Relaxed surfaces of ZrSc2N3 (Immm)

Miller indices refer to the conventional cell with roughly a = 3.2 Å, b = 9.6 Å, c = 4.5 Å. A slab's termination, or an adsorbate's site, needn't be the most stable one. Unless it was free, the lattice is the bulk crystal's, which may come from another functional.

A (130) slab (15 N, 10 Sc and 5 Zr atoms), relaxed in r2SCAN:
30
Lattice="4.5205 0 0 -2.2603 6.7901 0 0 0 24.0692" pbc="T T F"
N 0 2.278 7.542
N 2.26 4.521 7.518
N 0 6.765 7.531
Sc 0 0.003 7.6
Sc 2.26 2.243 7.589
Zr 0 4.538 7.605
N 2.26 2.254 9.747
N 0 4.528 9.708
N -2.26 6.789 9.742
Sc 2.26 0.002 9.798
Zr 0 2.239 9.812
Sc 2.26 4.539 9.816
Zr 0 0 12.035
N 2.26 0 12.035
N 0 2.274 12.046
Sc 2.26 2.277 12.04
Sc 0 4.513 12.029
N 2.26 4.516 12.024
N 0 0.001 14.328
Sc 0 2.251 14.253
N 0 4.536 14.323
Zr 2.26 4.551 14.257
Sc 0 6.788 14.272
N 2.26 2.262 14.362
N 2.26 0.025 16.538
Zr 2.26 2.253 16.464
Sc 0 4.547 16.48
N 2.26 4.512 16.527
Sc 2.26 6.788 16.469
N 0 2.269 16.551

A (130) slab with NSc2Zr beyond the crystal's formula (28 N, 20 Sc and 10 Zr atoms), relaxed in r2SCAN:
58
Lattice="7.1564 0 0 2.8555 8.5782 0 0 0 24.0692" pbc="T T F"
N 5.013 0.701 7.511
N 7.854 2.149 7.536
N 3.575 3.585 7.531
N 6.433 5.015 7.508
N 5.02 7.849 7.521
Sc 0.043 0.102 7.583
Sc 2.875 1.448 7.603
Zr 5.707 2.846 7.622
Sc 1.393 4.184 7.58
Sc 4.37 5.665 7.572
Zr 7.066 7.199 7.591
N 0 0 9.738
N 5.723 2.859 9.724
N 1.429 4.289 9.736
N 4.279 5.721 9.743
N 7.153 7.148 9.715
Sc 5.023 0.705 9.813
N 2.854 1.433 9.757
Sc 0.716 2.143 9.816
Zr 3.547 3.587 9.807
Sc 6.46 5.002 9.81
Zr 4.978 7.867 9.805
Sc 9.294 6.436 9.854
Zr 0 0 12.035
N 5.004 0.716 12.022
Sc 2.886 1.422 12.043
Sc 5.703 2.867 12.026
N 3.583 3.571 12.043
Zr 1.428 4.289 12.035
N 6.429 5.007 12.027
Sc 4.309 5.712 12.044
N 2.144 6.433 12.018
Sc 7.126 7.156 12.027
N 5.008 7.862 12.048
N 7.868 2.145 12.051
Sc 0.718 2.142 14.215
N 0 0 14.331
Zr 5.034 0.711 14.264
N 5.732 2.857 14.326
Sc 3.552 3.576 14.259
N 8.583 4.289 14.334
Zr 6.464 4.991 14.262
N 4.288 5.719 14.345
Sc 9.296 6.435 14.253
N 7.158 7.145 14.312
Sc 4.989 7.873 14.257
N 2.858 1.431 14.354
Zr 4.304 5.733 16.447
N 4.992 0.729 16.548
Zr 2.946 1.379 16.478
Sc 5.642 2.914 16.498
Sc 1.463 4.394 16.489
N 6.437 4.993 16.538
N 2.158 6.429 16.533
Sc 7.137 7.13 16.466
Sc 9.969 8.477 16.486
N 3.578 3.563 16.562
N 4.999 7.877 16.558

A (130) slab with N2Sc4Zr2 beyond the crystal's formula (26 N, 20 Sc and 10 Zr atoms), relaxed in r2SCAN:
56
Lattice="7.1564 0 0 -2.8555 8.5782 0 0 0 24.0692" pbc="T T F"
N 2.151 0.723 7.527
N 6.44 2.144 7.531
N 0.73 4.994 7.509
N 2.151 7.861 7.509
Sc -0.004 0.094 7.597
Zr 4.317 1.34 7.601
Sc 1.367 2.804 7.588
Sc -1.314 4.23 7.563
Zr 2.751 5.779 7.573
Sc 0.057 7.19 7.596
N 0.005 0.005 9.748
N 4.291 1.43 9.718
N 5.726 4.287 9.735
N 2.878 5.715 9.712
Zr 2.13 0.71 9.808
Sc 6.43 2.151 9.814
N 1.426 2.852 9.756
Zr 0.704 5 9.797
Sc 5.005 6.421 9.84
N -0.007 7.148 9.752
Sc 2.173 7.859 9.816
Sc 3.595 3.588 9.861
Zr 0 0 12.035
N 2.153 0.716 12.035
Sc 4.279 1.42 12.033
Sc 1.451 2.861 12.046
N 3.573 3.57 12.017
Zr -1.428 4.289 12.035
Sc 2.85 5.717 12.023
N -2.138 6.44 12.019
Sc 0.022 7.158 12.036
N 2.148 7.862 12.034
N 6.439 2.139 12.05
N 0.728 5.008 12.052
Sc -0.704 2.157 14.229
Sc 0.706 4.99 14.208
Sc 2.128 0.719 14.253
N 4.308 1.43 14.317
Zr 3.597 3.578 14.272
N -1.425 4.291 14.334
N 2.875 5.727 14.313
Sc -2.129 6.428 14.255
Zr 2.171 7.868 14.261
N 4.296 8.574 14.321
N 1.423 2.863 14.358
N 0.01 7.148 14.351
Sc 4.244 1.388 16.474
Zr 1.55 2.799 16.496
Sc 5.614 4.348 16.507
Sc 2.934 5.774 16.482
N -2.14 6.435 16.538
Zr -0.016 7.239 16.469
N 2.15 7.855 16.543
Sc 4.305 8.484 16.472
N 2.15 0.717 16.56
N 3.571 3.584 16.56
